Relaxed structures: F-43m AlAs(110) on I-42d CdSnP2(110)

2 cells of AlAs(110) on 1 of CdSnP2(110), with [1-12] along [1-11]; the film is strained by +4.3% and +2.0% in the plane and −1.4% along its normal. The learned potential PET-MAD placed the film on the substrate, for up to three pairs of terminations. DFT then relaxed up to 6 Å on each side of the interface, with the rest of the substrate held and the rest of the film rigid, and the same atoms of each slab alone.

The interface (18 Al, 18 As, 11 Cd, 22 P and 11 Sn atoms), relaxed in r2SCAN+rVV10:
80
Lattice="7.1345 0 0 -2.2365 6.7749 0 0 0 53.76" pbc="T T F"
P 2.388 6.079 7.286
P -0.136 2.598 7.559
Sn 6.722 0.167 8.083
Cd 2.161 3.69 8.06
Cd 1.385 6.757 9.596
Sn 5.981 3.425 9.713
P -1.054 5.945 9.708
P 3.621 2.551 9.795
P 0.04 2.584 11.789
Sn 2.427 3.386 11.844
P 2.462 5.911 11.822
Cd 7.121 0.014 11.856
Sn 3.567 0 13.913
P 3.601 2.514 13.881
Cd -1.118 3.388 13.913
P -1.046 5.955 13.946
Sn 0 0 16.003
P 0.034 2.514 16.036
Cd 2.449 3.388 16.003
P 2.521 5.955 15.971
Cd 3.567 0 18.094
P 3.64 2.567 18.126
Sn -1.118 3.388 18.094
P -1.084 5.902 18.061
Cd 0 0 20.184
P 0.072 2.567 20.151
Sn 2.449 3.388 20.184
P 2.483 5.902 20.216
P 3.601 2.514 22.241
Sn 3.567 0 22.274
Cd -1.118 3.388 22.274
P -1.046 5.955 22.306
P 2.518 5.953 24.327
P 0.027 2.516 24.415
Cd 2.443 3.392 24.352
Sn 4.892 6.772 24.355
P -1.071 5.909 26.397
P 3.619 2.553 26.474
Sn 5.993 3.396 26.466
Cd 1.348 6.757 26.46
P 0.078 2.548 28.548
Sn 2.487 3.444 28.536
Cd 4.893 6.719 28.52
P 2.474 5.934 28.581
Al -0.987 3.371 30.528
Al 1.41 6.627 30.543
As 3.797 2.397 30.58
As -0.909 5.821 30.591
As 0.204 2.414 32.483
Al 2.554 3.313 32.529
As 2.664 5.82 32.515
Al -2.107 6.671 32.525
As 3.776 2.423 34.483
Al -0.993 3.298 34.472
As -0.91 5.812 34.502
Al 1.448 6.679 34.485
As 0.205 2.426 36.46
Al 2.569 3.295 36.46
As 2.654 5.813 36.46
Al -2.117 6.682 36.46
As 3.773 2.426 38.436
Al -0.998 3.295 38.436
As -0.913 5.813 38.436
Al 1.451 6.682 38.436
As 0.205 2.426 40.411
Al 2.569 3.295 40.411
As 2.654 5.813 40.411
Al -2.117 6.682 40.411
As 3.754 2.441 42.397
Al -1.007 3.303 42.371
As -0.932 5.829 42.397
Al 1.442 6.69 42.371
As 0.216 2.417 44.355
Al 2.576 3.29 44.436
As 2.665 5.805 44.355
Al -2.11 6.677 44.436
Al 3.344 0.154 45.848
Al 5.793 3.541 45.848
As 3.655 2.507 46.498
As -1.03 5.895 46.498

The strained slab of F-43m AlAs(110) alone (18 Al and 18 As atoms), relaxed in r2SCAN+rVV10:
36
Lattice="7.1345 0 0 -2.2365 6.7749 0 0 0 30.24" pbc="T T F"
As 3.651 2.508 7.057
As -1.033 5.895 7.058
Al 3.341 0.154 7.708
Al 5.789 3.542 7.708
Al 2.572 3.291 9.12
Al -2.113 6.678 9.12
As 0.213 2.417 9.2
As 2.662 5.806 9.201
As 3.751 2.442 11.158
Al -1.009 3.303 11.184
As -0.935 5.829 11.159
Al 1.44 6.691 11.185
As 0.202 2.427 13.144
Al 2.565 3.296 13.144
As 2.651 5.815 13.144
Al -2.12 6.684 13.144
As 3.769 2.427 15.12
Al -1.002 3.296 15.12
As -0.917 5.815 15.12
Al 1.447 6.684 15.12
As 0.202 2.427 17.096
Al 2.565 3.296 17.096
As 2.651 5.815 17.096
Al -2.12 6.684 17.096
As 3.75 2.442 19.081
Al -1.011 3.304 19.055
As -0.936 5.83 19.081
Al 1.438 6.692 19.055
As 0.212 2.418 21.039
As 2.661 5.806 21.039
Al 2.572 3.291 21.12
Al -2.113 6.678 21.12
Al 3.34 0.155 22.532
Al 5.789 3.542 22.532
As 3.652 2.508 23.183
As -1.034 5.896 23.183
